Relaxed structures from a DFT study of an interstitial N2 molecule in amorphous InGaZnO4 of low density (4.75 g/cm³)

They can include metastable forms and reference structures, such as a clean host or a free molecule. Learned potentials proposed many of the starting structures, and made any amorphous part.

A periodic cell (Ga24In24N2O96Zn24), relaxed in r2SCAN:
170
Lattice="13.8357 0 0 0 13.8357 0 0 0 13.8357" pbc="T T T"
O 8.609 8.581 0.165
O 5.327 11.466 0.226
O 7.002 5.244 0.289
O 13.303 10.25 0.279
In 2.912 7.355 0.415
O 11.802 7.894 0.602
Zn 1.402 10.541 0.579
O 3.072 9.54 0.688
O 10.253 11.276 0.702
O 0.887 7.51 0.788
Zn 8.721 4.606 0.938
Ga 8.681 10.283 1.009
O 9.817 6.123 1.284
In 11.55 9.809 1.356
O 8.808 2.806 1.564
Zn 5.81 5.575 1.672
Zn 8.059 13.405 1.653
O 13.328 5.404 1.806
O 4.191 6.722 1.869
Zn 11.621 6.269 1.993
Zn 8.58 7.548 1.962
O 7.619 11.423 1.961
Ga 5.798 11.795 1.963
O 6.105 13.599 2.166
O 9.617 9.261 2.482
Zn 0.679 6.713 2.611
O 1.268 10.859 2.562
O 7.086 6.701 2.711
O 4.778 4.382 3.024
O 8.822 0.404 3.237
Ga 8.497 2.264 3.236
O 4.63 11.233 3.219
O 12.109 10.444 3.258
Ga 3.873 5.92 3.508
Ga 2.841 10.984 3.502
O 6.694 2.302 3.578
Ga -0.001 9.997 3.569
Ga 5.993 0.61 3.757
O 11.252 6.773 3.846
O 0.189 8.178 3.795
O 2.142 6.253 4.062
In 10.34 10.074 4.326
O 4.436 1.348 4.355
Ga 5.122 3.164 4.374
Ga 6.634 6.991 4.442
O 3.128 9.375 4.374
O 6.514 8.789 4.693
O 9.236 3.098 4.756
Zn 4.928 9.851 4.792
O 2.409 12.3 4.779
Ga 8.647 13.298 4.805
Zn 9.716 6.919 4.855
Zn 12.694 7.151 4.949
O 8.881 11.488 4.926
O 4.949 6.42 4.964
O 8.092 6.058 5.247
O 6.849 13.586 5.224
Zn 3.309 0.106 5.273
In 1.77 8.235 5.399
O 0.39 10.205 5.416
O 1.743 1.295 5.569
O 12.546 2.229 5.596
O 3.631 3.776 5.587
O 9.313 8.731 5.575
Ga 8.105 4.259 5.674
O 13.398 13.11 5.658
O 10.022 0.199 5.8
Zn 10.553 2.1 5.82
O 6.327 3.841 5.766
Zn 1.882 5.343 5.768
In 7.626 10.039 5.872
Ga 1.006 11.907 5.864
Ga 0.014 1.037 6.053
O 0.378 6.731 6.164
O 11.3 10.723 6.171
O 5.809 10.981 6.176
In 11.44 12.708 6.363
Ga 2.505 2.654 6.52
Zn 13.05 3.822 6.53
O 11.749 8.026 6.541
Ga 5.952 12.73 6.664
In 4.996 5.136 6.753
Zn 12.814 9.707 6.764
O 1.112 3.906 6.915
O 4.357 13.553 6.926
O 11.744 5.103 6.974
O 2.582 8.82 7.251
O 8.716 4.232 7.447
O 3.047 5.801 7.363
In 10.038 8.735 7.637
O 1.192 11.739 7.66
O 10.684 2.48 7.776
In 12.853 6.794 7.849
O 5.657 6.911 7.78
O 0.019 1.128 7.949
O 8.009 9.638 7.942
O 3.062 1.952 8.105
Ga 10.511 4.286 8.101
O 7.099 12.776 8.13
O 11.778 13.28 8.347
Zn 12.017 1.405 8.376
O 8.992 7.091 8.366
In 3.747 7.574 8.37
O 13.556 9.023 8.425
Zn 1.502 9.931 8.42
O 5.364 3.88 8.529
In 3.628 13.736 8.846
In 7.375 3.609 8.867
In 1.772 5.004 8.861
In 7.09 7.874 8.893
In 0.253 13.119 8.903
O 10.867 10.084 9.086
Zn 7.922 11.143 9.098
O 13.675 5.434 9.209
Ga 4.043 2.891 9.338
O 3.851 11.614 9.269
O 11.669 7.436 9.549
Ga 7.739 13.724 9.562
O 7.506 1.706 9.706
O 10.752 4.777 9.833
O 2.538 6.739 9.919
O 4.995 8.55 9.891
Ga 12.329 9.165 9.855
In 11.11 12.015 9.867
O 9.081 12.529 9.991
Ga 4.927 10.421 10.085
O 1.96 13.435 10.06
O 4.633 1.369 10.199
O 13.248 11.714 10.151
O 2.863 3.935 10.26
O 7.753 4.955 10.346
In 9.372 6.369 10.289
O 1.853 9.637 10.323
O 6.674 10.713 10.497
N 12.05 1.695 10.725
In 12.46 5.952 10.853
O 7.8 7.788 10.864
In 2.359 11.593 11.002
Ga 1.782 7.956 11.086
Ga 6.197 1.478 11.151
O 6.698 13.549 11.174
Ga 5.002 7.628 11.612
O 12.444 9.462 11.63
Zn 3.279 5.18 11.684
O 5.135 5.817 11.677
N 11.821 1.834 11.784
O 0.254 7.171 11.846
O 4.259 10.964 11.796
O 11.374 12.511 11.909
O 10.546 6.406 12.005
In 6.934 4.658 12.208
O 3.257 8.005 12.251
Zn 7.664 9.03 12.308
In 13.128 11.347 12.264
In 6.358 11.871 12.281
O 6.598 2.574 12.49
O 12.658 4.67 12.51
Zn 10.767 4.474 12.636
O 5.745 8.797 12.83
O 1.296 11.656 12.759
O 9.096 3.778 12.873
O 8.126 10.967 12.91
In 9.636 12.451 12.919
Zn 13.266 8.404 13.203
O 2.332 5.428 13.3
Ga 4.396 9.972 13.396
Zn 8.348 2.09 13.584
Zn 10.128 7.387 13.557
O 8.549 0.154 13.722
In 0.303 5.579 13.696

A periodic cell (Ga24In24N2O96Zn24), relaxed in HSE06:
170
Lattice="13.8357 0 0 0 13.8357 0 0 0 13.8357" pbc="T T T"
O 8.602 8.587 0.158
O 5.329 11.467 0.206
O 6.992 5.222 0.289
O 13.287 10.26 0.258
In 2.885 7.344 0.403
O 11.791 7.908 0.604
O 3.037 9.532 0.631
Zn 1.386 10.585 0.568
O 10.243 11.268 0.715
O 0.875 7.471 0.785
Zn 8.724 4.597 0.925
Ga 8.674 10.276 1.015
O 9.803 6.125 1.285
In 11.546 9.812 1.347
O 8.815 2.807 1.582
Zn 5.795 5.579 1.668
Zn 8.055 13.398 1.67
O 13.309 5.39 1.806
O 4.154 6.707 1.855
Zn 8.555 7.543 1.943
O 7.598 11.416 1.943
Ga 5.783 11.8 1.948
Zn 11.598 6.25 2.018
O 6.097 13.595 2.176
O 9.602 9.266 2.485
Zn 0.673 6.697 2.613
O 1.258 10.858 2.559
O 7.056 6.721 2.709
O 4.759 4.378 3.024
Ga 8.493 2.268 3.248
O 12.096 10.416 3.247
O 4.607 11.211 3.18
O 8.807 0.407 3.253
Ga 3.862 5.916 3.504
Ga 2.824 10.994 3.507
O 6.69 2.309 3.582
Ga 13.825 9.994 3.562
Ga 5.991 0.621 3.756
O 0.185 8.177 3.795
O 11.246 6.729 3.876
O 2.138 6.254 4.07
O 4.434 1.352 4.348
In 10.319 10.097 4.314
Ga 5.11 3.168 4.374
Ga 6.625 6.982 4.445
O 3.11 9.395 4.388
O 6.503 8.774 4.727
O 9.222 3.095 4.773
Zn 4.927 9.857 4.77
O 2.388 12.315 4.769
Ga 8.634 13.301 4.819
Zn 9.718 6.932 4.893
O 8.856 11.489 4.918
O 4.944 6.404 4.96
Zn 12.687 7.169 4.956
O 8.089 6.05 5.237
O 6.84 13.602 5.229
Zn 3.289 0.126 5.271
In 1.756 8.249 5.396
O 0.376 10.213 5.402
O 1.731 1.316 5.577
O 12.542 2.235 5.596
O 3.63 3.772 5.599
O 9.318 8.755 5.582
O 13.389 13.122 5.65
Ga 8.096 4.26 5.69
O 10.018 0.191 5.803
Zn 10.549 2.097 5.829
O 6.318 3.851 5.764
Zn 1.879 5.357 5.783
In 7.616 10.04 5.869
Ga 0.989 11.911 5.852
Ga 0.006 1.043 6.049
O 11.304 10.751 6.13
O 5.815 11.001 6.147
O 0.376 6.755 6.174
In 11.444 12.72 6.361
Ga 2.492 2.67 6.532
Zn 13.041 3.828 6.53
O 11.732 8.031 6.558
Ga 5.933 12.742 6.658
In 4.99 5.131 6.755
Zn 12.792 9.717 6.758
O 1.105 3.918 6.924
O 4.332 13.546 6.93
O 11.741 5.108 7
O 2.579 8.816 7.242
O 3.054 5.788 7.372
O 8.707 4.22 7.465
In 10.022 8.738 7.644
O 1.163 11.734 7.645
O 10.704 2.49 7.79
O 5.65 6.907 7.792
O 0.001 1.104 7.943
In 12.848 6.803 7.85
O 7.987 9.635 7.933
O 3.062 1.958 8.107
Ga 10.509 4.287 8.118
O 7.058 12.793 8.134
In 3.745 7.575 8.348
O 11.753 13.274 8.342
Zn 12.003 1.384 8.4
O 8.986 7.106 8.383
O 13.544 9.041 8.416
Zn 1.499 9.926 8.42
O 5.37 3.873 8.529
In 3.623 13.742 8.85
In 7.37 3.613 8.887
In 1.769 5.032 8.874
In 7.082 7.878 8.885
In 0.253 13.109 8.894
O 10.866 10.093 9.063
Zn 7.88 11.153 9.079
O 13.675 5.452 9.209
Ga 4.039 2.897 9.336
O 3.847 11.63 9.289
O 11.681 7.442 9.547
Ga 7.728 13.731 9.555
O 7.485 1.707 9.704
O 10.737 4.79 9.846
Ga 12.32 9.174 9.841
O 2.5 6.789 9.862
O 4.971 8.547 9.89
In 11.088 12.02 9.862
O 9.069 12.532 9.932
O 1.953 13.429 10.044
Ga 4.9 10.414 10.096
O 13.215 11.753 10.149
O 4.621 1.373 10.2
O 2.866 3.954 10.252
In 9.347 6.366 10.297
O 1.837 9.662 10.337
O 7.75 4.937 10.375
O 6.646 10.718 10.492
In 12.464 5.973 10.847
O 7.786 7.793 10.845
N 12.611 1.641 10.853
In 2.353 11.61 11.012
Ga 1.766 7.965 11.069
Ga 6.184 1.468 11.151
O 6.702 13.549 11.179
Ga 4.971 7.609 11.6
O 12.442 9.483 11.609
Zn 3.285 5.119 11.745
O 5.124 5.799 11.692
N 13.069 1.708 11.837
O 0.244 7.187 11.839
O 4.239 10.963 11.799
O 11.342 12.494 11.905
O 10.532 6.406 11.993
In 6.915 4.634 12.221
O 3.231 7.941 12.238
In 13.112 11.357 12.247
Zn 7.642 9.019 12.311
In 6.361 11.865 12.267
O 6.581 2.564 12.487
O 12.66 4.679 12.484
Zn 10.761 4.451 12.553
O 1.266 11.7 12.746
O 5.716 8.787 12.812
O 9.102 3.755 12.876
O 8.126 10.979 12.898
In 9.639 12.447 12.95
Zn 13.248 8.409 13.192
O 2.3 5.388 13.325
Ga 4.393 9.976 13.393
Zn 8.361 2.08 13.6
Zn 10.131 7.373 13.563
O 8.573 0.149 13.745
In 0.281 5.551 13.709
